Relaxed structures from a DFT study of Al at the coincidence interface of Mo(001) with TiN(001)

They can include metastable forms and reference structures, such as a clean host or a free molecule. Learned potentials proposed many of the starting structures, and made any amorphous part.

A periodic cell (AlMo73N36Ti36), relaxed in r2SCAN with the first 26 atoms held:
146
Lattice="6.3013 6.3013 0 -6.3013 6.3013 0 -0.3913 -0.3913 23.6406" pbc="T T T"
Ti 0.128 2.231 19.224
N -2.032 6.373 19.151
Ti 2.118 4.221 19.257
N -4.114 4.291 19.339
Ti 0.077 6.375 19.267
Ti -2.03 8.482 19.267
Ti 2.101 8.51 19.252
Ti 0.106 10.506 19.252
Ti -2.035 4.213 19.351
N 0.045 4.298 19.352
N 4.235 4.281 19.358
N 2.178 6.338 19.358
Ti -4.191 6.37 19.351
Ti 4.269 6.372 19.354
N 0.043 8.448 19.354
N -4.107 8.45 19.352
N 0.029 0.049 19.465
N -2.054 2.132 19.465
Mo -3.588 4.816 21.495
Mo -0.289 4.812 21.5
Mo 2.977 5.08 21.509
Mo -3.592 8.115 21.5
Mo -0.277 8.128 21.508
Mo -0.518 1.585 21.584
Mo 3.044 7.966 21.555
Mo -0.438 11.449 21.555
Mo 0.068 2.171 0.99
Mo -3.087 5.317 0.979
Mo 0.056 5.323 0.974
Mo 3.195 5.298 0.973
Mo -3.08 8.46 0.976
Mo 0.049 8.454 0.973
Mo 3.192 8.469 0.992
Mo 0.065 11.597 0.992
Mo -1.52 3.743 2.527
Mo 1.635 3.738 2.531
Mo -4.662 6.884 2.527
Mo -1.517 6.888 2.513
Mo 1.627 6.885 2.527
Mo -1.519 10.031 2.526
Mo 1.631 10.035 2.547
Mo 4.78 6.884 2.595
Mo 0.057 2.161 4.111
Mo -3.092 5.311 4.138
Mo 0.056 5.318 4.133
Mo 3.205 5.308 4.119
Mo -3.086 8.461 4.134
Mo 0.056 8.461 4.14
Mo 3.2 8.458 4.128
Mo 0.055 11.604 4.128
Mo 1.642 3.746 5.671
Mo -1.521 3.751 5.665
Mo -4.655 6.883 5.663
Mo -1.522 6.883 5.7
Mo 1.631 6.881 5.692
Mo 4.776 6.878 5.725
Mo -1.523 10.035 5.692
Mo 1.638 10.043 5.706
Mo 0.062 2.166 7.181
Mo -3.091 5.313 7.308
Mo 0.047 5.348 7.298
Mo 3.199 5.301 7.26
Mo -3.056 8.452 7.297
Mo 0.051 8.455 7.256
Mo 3.166 8.467 7.268
Mo 0.063 11.572 7.266
Mo -1.415 3.587 8.734
Mo 1.516 3.619 8.734
Mo -4.817 6.988 8.732
Al 4.881 6.984 8.742
Mo -1.603 6.802 8.883
Mo 1.757 6.794 8.878
Mo 1.724 10.127 8.89
Mo -1.614 10.163 8.88
Mo 0.07 8.477 9.957
Mo 0.121 2.221 10.549
Mo 0.063 5.678 10.632
Mo 2.919 8.417 10.579
Mo -2.736 8.466 10.626
Mo 0.011 11.328 10.572
Mo -2.161 4.411 10.998
Mo 2.285 4.391 11.011
Mo -3.995 6.242 10.998
Mo 4.113 6.217 11.061
Ti 0.053 8.457 12.527
N 0.06 6.354 12.823
N -2.051 8.465 12.82
N 2.17 8.46 12.822
N 0.055 10.573 12.824
N 0.056 2.159 12.897
Ti 0.064 0.118 12.976
Ti -1.986 2.169 12.977
Ti 2.1 2.166 12.982
Ti -4.21 4.195 12.982
Ti 0.062 4.203 12.982
N -2.046 4.266 13.014
N 2.158 4.261 13.037
N -4.14 6.359 13.014
Ti -1.982 6.424 12.994
Ti 2.1 6.425 13.003
N 4.257 6.361 13.048
Ti -1.979 10.504 13.001
Ti -2.042 4.255 15.042
Ti -4.15 6.361 15.042
N -2.045 6.361 15.04
Ti 0.061 6.39 15.049
Ti -2.014 8.466 15.048
N 0.06 8.465 15.031
N -2.055 2.162 15.085
Ti 0.059 2.163 15.123
N -4.142 4.264 15.058
N 0.056 4.275 15.076
Ti 2.153 4.256 15.073
N 4.26 4.265 15.069
N -6.243 6.351 15.085
N 2.161 6.364 15.07
Ti 4.265 6.367 15.068
N -4.13 8.46 15.075
Ti 2.13 8.467 15.072
Ti 0.061 10.535 15.073
Ti 0.042 0.057 17.243
Ti -2.047 2.144 17.243
N 0.056 2.16 17.19
N -2.045 4.25 17.206
Ti -4.125 4.28 17.177
Ti 0.036 4.283 17.196
N 2.16 4.263 17.186
Ti 4.261 4.288 17.197
N -4.155 6.36 17.206
Ti -2.05 6.355 17.184
N 0.065 6.365 17.18
Ti 2.184 6.364 17.197
N 4.263 6.367 17.227
Ti -4.123 8.441 17.197
N -2.04 8.471 17.18
Ti 0.046 8.45 17.199
N 2.159 8.464 17.182
N 0.059 10.564 17.182
Mo -1.911 6.494 22.947
Mo 1.242 3.345 22.995
Mo -1.91 3.369 23.026
Mo -5.037 6.496 23.026
Mo 1.222 6.497 22.99
Mo -1.907 9.628 22.99
Mo 1.233 9.637 23.006
Mo 4.385 6.489 23.187

A periodic cell (AlMo73N36Ti36), relaxed in r2SCAN with the first 26 atoms held:
146
Lattice="6.3013 6.3013 0 -6.3013 6.3013 0 -0.3913 -0.3913 23.6406" pbc="T T T"
Ti 0.128 2.231 19.224
N -2.032 6.373 19.151
Ti 2.118 4.221 19.257
N -4.114 4.291 19.339
Ti 0.077 6.375 19.267
Ti -2.03 8.482 19.267
Ti 2.101 8.51 19.252
Ti 0.106 10.506 19.252
Ti -2.035 4.213 19.351
N 0.045 4.298 19.352
N 4.235 4.281 19.358
N 2.178 6.338 19.358
Ti -4.191 6.37 19.351
Ti 4.269 6.372 19.354
N 0.043 8.448 19.354
N -4.107 8.45 19.352
N 0.029 0.049 19.465
N -2.054 2.132 19.465
Mo -3.588 4.816 21.495
Mo -0.289 4.812 21.5
Mo 2.977 5.08 21.509
Mo -3.592 8.115 21.5
Mo -0.277 8.128 21.508
Mo -0.518 1.585 21.584
Mo 3.044 7.966 21.555
Mo -0.438 11.449 21.555
Mo 0.07 2.172 0.99
Mo -3.086 5.317 0.98
Mo 0.057 5.321 0.971
Mo 3.194 5.295 0.975
Mo -3.082 8.459 0.973
Mo 0.048 8.452 0.973
Mo 3.19 8.468 0.997
Mo 0.065 11.594 0.996
Mo -1.519 3.744 2.528
Mo 1.634 3.736 2.54
Mo -4.66 6.884 2.527
Mo -1.517 6.886 2.521
Mo 1.625 6.881 2.527
Mo -1.521 10.027 2.528
Mo 1.63 10.033 2.54
Mo 4.782 6.883 2.587
Mo 0.061 2.163 4.112
Mo -3.093 5.31 4.139
Mo 0.06 5.317 4.119
Mo 3.205 5.307 4.121
Mo -3.086 8.464 4.12
Mo 0.056 8.459 4.14
Mo 3.2 8.461 4.143
Mo 0.057 11.603 4.142
Mo -1.532 3.738 5.665
Mo 1.64 3.742 5.708
Mo -4.667 6.87 5.665
Mo -1.525 6.879 5.702
Mo 1.639 6.888 5.693
Mo 4.772 6.874 5.689
Mo -1.515 10.042 5.695
Mo 1.637 10.04 5.706
Mo 0.054 2.157 7.181
Mo -3.09 5.311 7.309
Mo 3.214 5.315 7.26
Mo 0.054 5.354 7.268
Mo -3.049 8.456 7.267
Mo 0.06 8.464 7.256
Mo 3.172 8.471 7.298
Mo 0.069 11.576 7.299
Mo -1.364 3.638 8.734
Al 1.534 3.634 8.742
Mo -4.766 7.036 8.733
Mo 4.902 7.003 8.737
Mo -1.601 6.804 8.896
Mo 1.727 6.757 8.882
Mo -1.646 10.129 8.882
Mo 1.726 10.127 8.879
Mo 0.059 8.461 9.953
Mo -0.007 2.091 10.551
Mo 0.106 5.605 10.584
Mo -2.805 8.508 10.578
Mo 2.855 8.46 10.621
Mo 0.058 11.257 10.621
Mo -2.195 4.377 10.999
Mo -4.028 6.207 10.999
Mo 4.134 6.233 11.015
Mo 2.305 4.408 11.055
Ti 0.067 8.468 12.526
N 0.059 6.351 12.808
N -2.052 8.462 12.805
N 2.168 8.458 12.836
N 0.055 10.57 12.836
N 0.053 2.155 12.896
Ti 0.054 0.115 12.979
Ti -1.987 2.157 12.978
Ti 2.098 2.156 12.981
Ti -4.205 4.198 13.006
Ti 0.053 4.2 12.98
N -2.047 4.264 13.015
N 2.161 4.263 13.042
N -4.14 6.358 13.015
Ti -1.976 6.428 12.972
Ti 2.1 6.422 13.003
N 4.261 6.363 13.04
Ti -1.981 10.502 13.001
Ti -2.039 4.257 15.043
Ti -4.147 6.363 15.043
N -2.044 6.361 15.03
Ti 0.059 6.39 15.047
Ti -2.013 8.463 15.047
N 0.059 8.463 15.031
N -2.054 2.161 15.088
Ti 0.057 2.161 15.123
N -4.141 4.263 15.069
N 0.056 4.274 15.073
Ti 2.153 4.255 15.066
N 4.26 4.264 15.069
N -6.243 6.35 15.088
N 2.162 6.363 15.069
Ti 4.264 6.366 15.075
N -4.13 8.459 15.072
Ti 2.131 8.463 15.075
Ti 0.058 10.535 15.074
Ti 0.042 0.057 17.246
Ti -2.046 2.144 17.245
N 0.057 2.161 17.19
Ti -4.125 4.28 17.179
N -2.044 4.25 17.206
Ti 0.037 4.283 17.195
N 2.158 4.261 17.185
Ti 4.26 4.287 17.198
N -4.154 6.361 17.207
Ti -2.049 6.356 17.183
N 0.064 6.365 17.18
Ti 2.183 6.363 17.197
N 4.263 6.366 17.228
Ti -4.123 8.442 17.195
Ti 0.045 8.449 17.198
N -2.04 8.47 17.18
N 2.159 8.463 17.184
N 0.059 10.563 17.183
Mo 1.242 3.344 23
Mo -1.909 3.367 23.027
Mo -5.038 6.494 23.027
Mo -1.913 6.492 22.953
Mo 1.223 6.497 22.99
Mo -1.907 9.628 22.991
Mo 1.232 9.635 23.001
Mo 4.384 6.487 23.183

A periodic cell (AlMo73N36Ti36), relaxed in r2SCAN with the first 26 atoms held:
146
Lattice="6.3013 6.3013 0 -6.3013 6.3013 0 -0.3913 -0.3913 23.6406" pbc="T T T"
Ti 0.128 2.231 19.224
N -2.032 6.373 19.151
Ti 2.118 4.221 19.257
N -4.114 4.291 19.339
Ti 0.077 6.375 19.267
Ti -2.03 8.482 19.267
Ti 2.101 8.51 19.252
Ti 0.106 10.506 19.252
Ti -2.035 4.213 19.351
N 0.045 4.298 19.352
N 4.235 4.281 19.358
N 2.178 6.338 19.358
Ti -4.191 6.37 19.351
Ti 4.269 6.372 19.354
N 0.043 8.448 19.354
N -4.107 8.45 19.352
N 0.029 0.049 19.465
N -2.054 2.132 19.465
Mo -3.588 4.816 21.495
Mo -0.289 4.812 21.5
Mo 2.977 5.08 21.509
Mo -3.592 8.115 21.5
Mo -0.277 8.128 21.508
Mo -0.518 1.585 21.584
Mo 3.044 7.966 21.555
Mo -0.438 11.449 21.555
Mo 0.068 2.172 0.993
Mo -3.087 5.318 0.975
Mo 0.054 5.321 0.969
Mo 3.194 5.299 0.98
Mo -3.081 8.459 0.976
Mo 0.049 8.453 0.974
Mo 3.191 8.471 0.992
Mo 0.064 11.595 0.996
Mo -1.521 3.745 2.547
Mo 1.632 3.738 2.521
Mo -4.661 6.883 2.536
Mo -1.518 6.886 2.51
Mo 1.624 6.884 2.539
Mo -1.52 10.029 2.529
Mo 1.632 10.035 2.537
Mo 4.78 6.886 2.577
Mo 0.056 2.164 4.113
Mo -3.094 5.311 4.12
Mo 0.052 5.317 4.119
Mo 3.204 5.308 4.139
Mo -3.087 8.461 4.135
Mo 0.057 8.459 4.141
Mo 3.201 8.465 4.127
Mo 0.056 11.604 4.143
Mo -1.525 3.74 5.711
Mo 1.647 3.74 5.665
Mo -4.662 6.876 5.673
Mo -1.525 6.889 5.691
Mo 1.639 6.879 5.706
Mo 4.776 6.867 5.682
Mo -1.524 10.042 5.703
Mo 1.627 10.041 5.697
Mo 0.062 2.155 7.183
Mo -3.099 5.319 7.266
Mo 3.206 5.309 7.305
Mo 0.059 5.353 7.266
Mo -3.057 8.472 7.298
Mo 0.05 8.464 7.256
Mo 3.166 8.457 7.266
Mo 0.047 11.577 7.298
Al -1.417 3.636 8.741
Mo 1.482 3.636 8.734
Mo -4.785 7.004 8.732
Mo 4.882 7.035 8.74
Mo -1.607 6.762 8.886
Mo 1.715 6.8 8.892
Mo -1.607 10.124 8.881
Mo 1.763 10.128 8.88
Mo 0.068 8.464 9.958
Mo 0.115 2.094 10.549
Mo 0.017 5.611 10.593
Mo -2.742 8.464 10.622
Mo 2.916 8.501 10.583
Mo 0.058 11.257 10.623
Mo 2.308 4.38 11.001
Mo -4.018 6.23 11.007
Mo 4.142 6.209 11.008
Mo -2.189 4.404 11.051
Ti 0.055 8.467 12.53
N 0.058 6.35 12.808
N -2.051 8.46 12.821
N 2.17 8.459 12.822
N 0.058 10.571 12.837
N 0.057 2.155 12.896
Ti 0.06 0.115 12.978
Ti -1.985 2.153 12.979
Ti 2.1 2.159 12.981
Ti -4.205 4.196 13.002
Ti 0.065 4.199 12.981
N -2.045 4.261 13.034
N 2.163 4.264 13.023
N -4.145 6.362 13.028
Ti -1.98 6.423 12.991
Ti 2.096 6.426 12.985
N 4.257 6.357 13.028
Ti -1.981 10.502 13.005
Ti -2.039 4.253 15.049
N -2.044 6.36 15.039
Ti 0.062 6.389 15.045
Ti -2.015 8.465 15.049
N 0.061 8.463 15.031
N -2.054 2.159 15.086
Ti 0.059 2.16 15.124
N -4.141 4.263 15.069
N 0.057 4.274 15.074
Ti 2.153 4.257 15.061
N 4.259 4.265 15.071
N -6.244 6.35 15.088
Ti -4.149 6.363 15.055
N 2.162 6.363 15.06
Ti 4.263 6.365 15.062
N -4.13 8.46 15.075
Ti 2.13 8.462 15.072
Ti 0.059 10.535 15.075
Ti 0.04 0.057 17.246
Ti -2.046 2.143 17.244
N 0.056 2.16 17.19
N -2.044 4.249 17.208
Ti -4.126 4.278 17.18
Ti 0.039 4.283 17.195
N 2.159 4.263 17.184
Ti 4.26 4.288 17.198
N -4.154 6.36 17.208
Ti -2.048 6.355 17.184
N 0.066 6.365 17.179
Ti 2.183 6.363 17.194
N 4.262 6.366 17.226
Ti -4.123 8.444 17.197
Ti 0.046 8.449 17.199
N -2.04 8.47 17.18
N 2.159 8.462 17.183
N 0.059 10.563 17.183
Mo -1.913 6.493 22.949
Mo 1.24 3.347 22.991
Mo -1.91 3.367 23.038
Mo -5.038 6.498 23.029
Mo 1.223 6.498 22.995
Mo -1.908 9.628 22.988
Mo 1.231 9.639 23.002
Mo 4.383 6.488 23.178

A periodic cell (AlMo73N36Ti36), relaxed in r2SCAN with the first 26 atoms held:
146
Lattice="6.3013 6.3013 0 -6.3013 6.3013 0 -0.3913 -0.3913 23.6406" pbc="T T T"
Ti 0.128 2.231 19.224
N -2.032 6.373 19.151
Ti 2.118 4.221 19.257
N -4.114 4.291 19.339
Ti 0.077 6.375 19.267
Ti -2.03 8.482 19.267
Ti 2.101 8.51 19.252
Ti 0.106 10.506 19.252
Ti -2.035 4.213 19.351
N 0.045 4.298 19.352
N 4.235 4.281 19.358
N 2.178 6.338 19.358
Ti -4.191 6.37 19.351
Ti 4.269 6.372 19.354
N 0.043 8.448 19.354
N -4.107 8.45 19.352
N 0.029 0.049 19.465
N -2.054 2.132 19.465
Mo -3.588 4.816 21.495
Mo -0.289 4.812 21.5
Mo 2.977 5.08 21.509
Mo -3.592 8.115 21.5
Mo -0.277 8.128 21.508
Mo -0.518 1.585 21.584
Mo 3.044 7.966 21.555
Mo -0.438 11.449 21.555
Mo 0.07 2.168 0.993
Mo -3.085 5.315 0.98
Mo 0.058 5.319 0.972
Mo 3.197 5.294 0.981
Mo -3.079 8.457 0.975
Mo 0.051 8.451 0.976
Mo 3.193 8.466 0.996
Mo 0.066 11.593 0.996
Mo -1.515 3.739 2.526
Mo 1.638 3.734 2.522
Mo -4.659 6.881 2.528
Mo -1.514 6.884 2.509
Mo 1.628 6.881 2.528
Mo -1.517 10.025 2.53
Mo 1.633 10.032 2.535
Mo 4.784 6.88 2.578
Mo 0.063 2.158 4.121
Mo -3.09 5.307 4.137
Mo 0.061 5.315 4.127
Mo 3.208 5.305 4.136
Mo -3.082 8.457 4.133
Mo 0.06 8.457 4.143
Mo 3.203 8.456 4.137
Mo 0.06 11.599 4.142
Mo -1.517 3.734 5.668
Mo 1.649 3.739 5.675
Mo -4.661 6.876 5.669
Mo -1.516 6.879 5.69
Mo 1.639 6.879 5.698
Mo 4.778 6.868 5.692
Mo -1.516 10.035 5.715
Mo 1.639 10.033 5.696
Mo 0.073 2.145 7.199
Mo -3.084 5.303 7.29
Mo 0.059 5.344 7.28
Mo 3.209 5.306 7.288
Mo -3.058 8.448 7.29
Mo 0.058 8.457 7.271
Mo 3.176 8.459 7.28
Mo 0.071 11.578 7.291
Mo -1.382 3.605 8.739
Mo 1.511 3.611 8.745
Mo -4.74 6.963 8.746
Mo 4.911 7.009 8.748
Mo 1.729 10.118 8.85
Mo -1.597 6.796 8.855
Mo 1.738 6.781 8.881
Mo -1.616 10.133 8.901
Mo 0.067 8.46 9.998
Mo 0.062 2.15 10.564
Mo -2.755 8.478 10.577
Mo 2.815 8.482 10.647
Mo 0.042 11.273 10.579
Mo 0.043 5.712 10.653
Mo -2.169 4.381 10.98
Mo 2.284 4.393 11.002
Mo 4.13 6.232 11.007
Al -4.046 6.262 11.082
Ti 0.06 8.464 12.545
N 0.048 6.353 12.827
N -2.055 8.465 12.816
N 2.168 8.47 12.841
N 0.054 10.576 12.833
N 0.06 2.152 12.891
Ti 0.061 0.101 12.98
Ti -1.985 2.167 12.974
Ti 2.114 2.158 12.984
Ti -4.204 4.237 12.983
Ti 0.052 4.201 12.977
N -2.049 4.267 13.014
N 2.156 4.268 13.025
N -4.161 6.379 13.047
Ti -2.019 6.422 12.972
Ti 2.098 6.425 13.011
N 4.252 6.365 13.029
Ti -1.982 10.503 12.982
Ti -2.048 4.262 15.036
N -2.045 6.363 15.034
Ti 0.055 6.389 15.036
Ti -2.016 8.465 15.038
N 0.058 8.465 15.028
N -2.055 2.164 15.085
Ti 0.057 2.162 15.114
N -4.144 4.263 15.062
N 0.053 4.274 15.073
Ti 2.155 4.259 15.06
N 4.259 4.265 15.062
N -6.247 6.353 15.089
Ti -4.146 6.361 15.067
N 2.158 6.366 15.069
Ti 4.261 6.366 15.061
N -4.133 8.463 15.075
Ti 2.131 8.469 15.062
Ti 0.057 10.537 15.064
Ti 0.038 0.058 17.245
Ti -2.046 2.144 17.244
N 0.056 2.161 17.19
Ti -4.126 4.276 17.184
N -2.046 4.251 17.202
Ti 0.038 4.283 17.194
N 2.158 4.263 17.183
Ti 4.258 4.291 17.202
N -4.155 6.361 17.216
Ti -2.046 6.355 17.187
N 0.064 6.367 17.179
Ti 2.181 6.365 17.19
N 4.261 6.367 17.224
Ti -4.125 8.444 17.193
N -2.04 8.471 17.177
Ti 0.045 8.451 17.2
N 2.157 8.464 17.181
N 0.058 10.563 17.179
Mo -1.912 6.492 22.947
Mo 1.243 3.343 22.991
Mo -1.908 3.367 23.028
Mo -5.037 6.494 23.027
Mo 1.224 6.496 22.99
Mo -1.905 9.627 22.992
Mo 1.235 9.635 22.999
Mo 4.385 6.486 23.177

A periodic cell (AlMo73N36Ti36), relaxed in r2SCAN with the first 26 atoms held:
146
Lattice="6.3013 6.3013 0 -6.3013 6.3013 0 -0.3913 -0.3913 23.6406" pbc="T T T"
Ti 0.128 2.231 19.224
N -2.032 6.373 19.151
Ti 2.118 4.221 19.257
N -4.114 4.291 19.339
Ti 0.077 6.375 19.267
Ti -2.03 8.482 19.267
Ti 2.101 8.51 19.252
Ti 0.106 10.506 19.252
Ti -2.035 4.213 19.351
N 0.045 4.298 19.352
N 4.235 4.281 19.358
N 2.178 6.338 19.358
Ti -4.191 6.37 19.351
Ti 4.269 6.372 19.354
N 0.043 8.448 19.354
N -4.107 8.45 19.352
N 0.029 0.049 19.465
N -2.054 2.132 19.465
Mo -3.588 4.816 21.495
Mo -0.289 4.812 21.5
Mo 2.977 5.08 21.509
Mo -3.592 8.115 21.5
Mo -0.277 8.128 21.508
Mo -0.518 1.585 21.584
Mo 3.044 7.966 21.555
Mo -0.438 11.449 21.555
Mo 0.068 2.171 0.99
Mo -3.087 5.318 0.977
Mo 0.055 5.323 0.971
Mo 3.195 5.298 0.98
Mo -3.08 8.459 0.972
Mo 0.049 8.454 0.969
Mo 3.192 8.469 0.994
Mo 0.065 11.596 0.994
Mo -1.52 3.745 2.52
Mo 1.635 3.738 2.511
Mo -4.661 6.884 2.52
Mo -1.517 6.887 2.508
Mo 1.625 6.885 2.526
Mo -1.52 10.03 2.526
Mo 1.631 10.035 2.535
Mo 4.781 6.884 2.568
Mo 0.058 2.162 4.118
Mo -3.093 5.312 4.133
Mo 0.057 5.32 4.123
Mo 3.207 5.31 4.134
Mo -3.086 8.462 4.124
Mo 0.056 8.461 4.129
Mo 3.199 8.463 4.132
Mo 0.058 11.603 4.132
Mo -1.524 3.742 5.656
Mo 1.639 3.744 5.651
Mo -4.664 6.88 5.655
Mo -1.52 6.886 5.698
Mo 1.636 6.886 5.7
Mo 4.775 6.879 5.673
Mo -1.519 10.04 5.701
Mo 1.632 10.038 5.704
Mo 0.06 2.163 7.203
Mo 0.055 8.461 7.243
Mo -3.09 5.313 7.284
Mo 0.058 5.349 7.281
Mo 3.209 5.31 7.282
Mo -3.057 8.463 7.279
Mo 3.172 8.463 7.281
Mo 0.058 11.578 7.282
Mo -1.429 3.651 8.694
Mo 1.552 3.654 8.688
Mo -4.752 6.973 8.691
Mo 4.867 6.974 8.698
Mo -1.591 6.814 8.887
Mo 1.708 6.809 8.884
Mo -1.597 10.114 8.886
Mo 1.713 10.116 8.884
Mo 0.062 8.468 9.983
Mo 0.06 5.61 10.584
Mo -2.807 8.463 10.575
Mo 2.904 8.46 10.587
Mo 0.057 11.317 10.581
Al 0.066 2.165 10.654
Mo -2.187 4.397 10.994
Mo 2.298 4.405 10.997
Mo -4.008 6.216 10.995
Mo 4.119 6.222 11.003
Ti 0.06 8.462 12.572
N 0.059 6.344 12.815
N -2.06 8.462 12.812
N 2.176 8.46 12.831
N 0.056 10.58 12.832
N 0.055 2.157 12.866
Ti 0.058 0.113 12.992
Ti -1.989 2.161 12.993
Ti 2.105 2.163 12.996
Ti -4.211 4.193 13.002
Ti 0.06 4.207 12.996
N -2.05 4.269 13.014
N 2.167 4.269 13.023
N -4.136 6.355 13.015
Ti -1.976 6.429 12.988
Ti 2.094 6.427 13.003
N 4.253 6.355 13.027
Ti -1.976 10.497 13
Ti -2.038 4.254 15.036
Ti -4.15 6.365 15.037
N -2.045 6.36 15.037
Ti 0.06 6.387 15.046
Ti -2.016 8.465 15.046
N 0.059 8.464 15.032
N -2.055 2.161 15.094
Ti 0.059 2.162 15.126
N -4.14 4.264 15.068
N 0.056 4.276 15.081
Ti 2.153 4.255 15.055
N 4.259 4.266 15.068
N -6.243 6.349 15.094
N 2.163 6.362 15.069
Ti 4.267 6.368 15.055
N -4.128 8.46 15.08
Ti 2.133 8.464 15.072
Ti 0.058 10.537 15.072
Ti 0.042 0.056 17.245
Ti -2.047 2.144 17.245
N 0.056 2.161 17.196
Ti -4.126 4.279 17.18
N -2.045 4.25 17.207
Ti 0.039 4.283 17.194
N 2.159 4.262 17.185
Ti 4.26 4.287 17.199
N -4.155 6.361 17.207
Ti -2.05 6.355 17.185
N 0.065 6.365 17.179
Ti 2.183 6.364 17.198
N 4.263 6.367 17.226
Ti -4.123 8.443 17.193
N -2.039 8.47 17.179
Ti 0.046 8.45 17.203
N 2.159 8.463 17.182
N 0.059 10.563 17.182
Mo -1.912 6.494 22.946
Mo 1.242 3.345 22.986
Mo -1.909 3.368 23.024
Mo -5.037 6.497 23.023
Mo 1.223 6.498 22.988
Mo -1.907 9.629 22.988
Mo 1.233 9.637 22.999
Mo 4.384 6.488 23.173

A periodic cell (Mo74N36Ti36), relaxed in r2SCAN with the first 26 atoms held:
146
Lattice="6.3013 6.3013 0 -6.3013 6.3013 0 -0.3913 -0.3913 23.6406" pbc="T T T"
Ti 0.128 2.231 19.224
N -2.032 6.373 19.151
Ti 2.118 4.221 19.257
N -4.114 4.291 19.339
Ti 0.077 6.375 19.267
Ti -2.03 8.482 19.267
Ti 2.101 8.51 19.252
Ti 0.106 10.506 19.252
Ti -2.035 4.213 19.351
N 0.045 4.298 19.352
N 4.235 4.281 19.358
N 2.178 6.338 19.358
Ti -4.191 6.37 19.351
Ti 4.269 6.372 19.354
N 0.043 8.448 19.354
N -4.107 8.45 19.352
N 0.029 0.049 19.465
N -2.054 2.132 19.465
Mo -3.588 4.816 21.495
Mo -0.289 4.812 21.5
Mo 2.977 5.08 21.509
Mo -3.592 8.115 21.5
Mo -0.277 8.128 21.508
Mo -0.518 1.585 21.584
Mo 3.044 7.966 21.555
Mo -0.438 11.449 21.555
Mo 0.068 2.172 0.99
Mo -3.087 5.319 0.977
Mo 0.055 5.322 0.972
Mo 3.195 5.298 0.979
Mo -3.081 8.459 0.974
Mo 0.049 8.454 0.973
Mo 3.191 8.469 0.995
Mo 0.065 11.597 0.994
Mo -1.52 3.745 2.526
Mo 1.634 3.737 2.518
Mo -4.662 6.884 2.526
Mo -1.518 6.887 2.509
Mo 1.625 6.884 2.526
Mo -1.52 10.029 2.526
Mo 1.631 10.035 2.535
Mo 4.781 6.884 2.574
Mo 0.058 2.163 4.116
Mo -3.094 5.311 4.133
Mo 0.056 5.32 4.127
Mo 3.206 5.309 4.133
Mo -3.086 8.461 4.129
Mo 0.056 8.461 4.137
Mo 3.199 8.462 4.137
Mo 0.057 11.604 4.136
Mo -1.526 3.744 5.668
Mo 1.642 3.746 5.666
Mo -4.663 6.878 5.667
Mo -1.521 6.884 5.694
Mo 1.636 6.884 5.696
Mo 4.772 6.876 5.685
Mo -1.521 10.041 5.697
Mo 1.634 10.039 5.699
Mo 0.058 2.162 7.186
Mo -3.091 5.313 7.288
Mo 3.208 5.309 7.284
Mo 0.058 5.35 7.285
Mo -3.055 8.463 7.284
Mo 0.055 8.461 7.253
Mo 3.171 8.462 7.283
Mo 0.058 11.577 7.285
Mo -1.392 3.615 8.736
Mo 1.512 3.616 8.736
Mo -4.79 7.012 8.736
Mo 4.907 7.011 8.742
Mo -1.607 6.798 8.877
Mo 1.724 6.794 8.872
Mo -1.61 10.129 8.873
Mo 1.729 10.131 8.869
Mo 0.065 8.469 9.987
Mo 0.057 2.157 10.548
Mo 0.062 5.683 10.633
Mo -2.732 8.465 10.625
Mo 2.844 8.461 10.627
Mo 0.058 11.249 10.625
Mo -2.173 4.388 10.996
Mo 2.287 4.393 10.999
Mo -4.016 6.229 10.996
Mo 4.13 6.232 11.004
Ti 0.06 8.462 12.552
N 0.059 6.35 12.826
N -2.054 8.462 12.822
N 2.171 8.46 12.839
N 0.056 10.574 12.839
N 0.055 2.157 12.891
Ti 0.057 0.115 12.979
Ti -1.988 2.16 12.981
Ti 2.102 2.163 12.984
Ti -4.203 4.2 13.004
Ti 0.06 4.203 12.984
N -2.045 4.263 13.018
N 2.161 4.264 13.027
N -4.142 6.359 13.018
Ti -1.984 6.421 12.993
Ti 2.103 6.42 13.006
N 4.258 6.36 13.032
Ti -1.983 10.505 13.004
Ti -2.04 4.255 15.047
Ti -4.149 6.363 15.047
N -2.045 6.36 15.039
Ti 0.06 6.388 15.044
Ti -2.015 8.465 15.044
N 0.06 8.464 15.029
N -2.054 2.16 15.089
Ti 0.058 2.162 15.123
N -4.141 4.264 15.068
N 0.056 4.274 15.077
Ti 2.154 4.256 15.066
N 4.259 4.265 15.069
N -6.243 6.351 15.089
N 2.162 6.362 15.069
Ti 4.265 6.366 15.066
N -4.13 8.46 15.076
Ti 2.132 8.464 15.07
Ti 0.058 10.536 15.07
Ti 0.041 0.057 17.246
Ti -2.047 2.143 17.245
N 0.056 2.16 17.191
N -2.044 4.25 17.207
Ti -4.126 4.279 17.179
Ti 0.038 4.283 17.196
N 2.159 4.262 17.185
Ti 4.26 4.287 17.198
N -4.155 6.361 17.208
Ti -2.049 6.356 17.185
N 0.065 6.365 17.18
Ti 2.183 6.363 17.197
N 4.262 6.366 17.227
Ti -4.123 8.442 17.196
N -2.039 8.47 17.18
Ti 0.046 8.45 17.2
N 2.159 8.463 17.183
N 0.059 10.563 17.183
Mo -1.913 6.493 22.947
Mo 1.241 3.345 22.99
Mo -1.909 3.368 23.027
Mo -5.038 6.496 23.026
Mo 1.222 6.498 22.988
Mo -1.907 9.629 22.988
Mo 1.232 9.637 23
Mo 4.384 6.488 23.176
